Relaxed structures: Pm-3m NbO(110) on Fm-3m Cu(110)

1 cell of NbO(110) on 3 of Cu(110), with [001] along [1-1-2]; the film is strained by +3.9% and +3.9% in the plane and −3.0% along its normal. The learned potential PET-MAD placed the film on the substrate, for up to three pairs of terminations. DFT then relaxed up to 6 Å on each side of the interface, with the rest of the substrate held and the rest of the film rigid, and the same atoms of each slab alone.

The interface (30 Cu, 12 Nb and 12 O atoms), relaxed in r2SCAN+rVV10:
54
Lattice="2.5239 3.5694 0 -5.0479 3.5694 0 0 0 38.4" pbc="T T F"
Cu -1.258 1.783 7.233
Cu -3.782 5.352 7.233
Cu -1.258 5.352 7.233
Cu -5.044 3.568 8.368
Cu -2.52 3.568 8.368
Cu 0.004 3.568 8.368
Cu -1.257 1.785 9.665
Cu -3.781 5.354 9.665
Cu -1.257 5.354 9.665
Cu -5.046 3.569 10.901
Cu -2.523 3.569 10.901
Cu 0.001 3.569 10.901
Cu -1.262 1.785 12.139
Cu 1.262 1.785 12.139
Cu -1.262 5.354 12.139
Cu -2.528 3.566 13.396
Cu 0.003 3.576 13.409
Cu 2.51 3.572 13.384
Cu 1.235 1.763 14.633
Cu -1.272 5.353 14.631
Cu -1.263 1.822 14.686
Cu 2.457 3.527 15.85
Cu -2.544 3.581 15.916
Cu 0.019 3.624 15.933
Cu 1.122 1.662 17.124
Cu -1.275 5.372 17.11
Cu -1.276 1.964 17.299
Cu -2.599 6.844 18.248
Cu -0.102 3.856 18.407
Cu -2.641 3.78 18.705
Nb 0.318 1.711 19.793
O 1.426 3.598 19.909
Nb -2.272 6.133 21.07
O -0.846 2.469 21.239
O -0.844 5.177 22.382
Nb 0.456 1.574 22.547
Nb -2.115 3.404 22.464
O 1.686 3.377 22.601
O -3.393 4.264 24.005
Nb 0.324 4.309 23.956
Nb 0.351 1.658 25.386
Nb -2.116 3.407 25.402
O 1.651 3.41 25.402
O -0.885 5.205 25.405
Nb -2.208 6.076 26.849
O -0.848 2.479 26.866
O -0.836 5.171 28.145
Nb -2.088 3.383 28.295
Nb 0.482 1.571 28.4
O 1.765 3.336 28.506
Nb 0.283 4.356 29.542
O -3.324 4.25 29.781
Nb -1.98 3.313 30.872
O -0.54 4.955 31.262

The strained slab of Pm-3m NbO(110) alone (12 Nb and 12 O atoms), relaxed in r2SCAN+rVV10:
24
Lattice="2.5239 3.5694 0 -5.0479 3.5694 0 0 0 25.6" pbc="T T F"
O 1.944 3.192 6.949
Nb 0.503 1.536 7.306
O -0.815 2.465 8.403
Nb -2.258 6.157 8.658
O -0.807 5.147 9.743
Nb -2.128 3.402 9.786
Nb 0.409 1.604 9.899
O 1.592 3.444 10.002
O -3.439 4.31 11.372
Nb 0.271 4.348 11.375
Nb 0.287 1.698 12.776
Nb -2.179 3.447 12.791
O 1.587 3.45 12.791
O -0.949 5.245 12.794
Nb -2.271 6.116 14.238
O -0.911 2.519 14.255
O -0.899 5.211 15.534
Nb -2.151 3.422 15.684
Nb 0.419 1.611 15.789
O 1.701 3.376 15.895
Nb 0.22 4.396 16.931
O -3.388 4.29 17.17
Nb -2.044 3.353 18.261
O -0.603 4.995 18.652
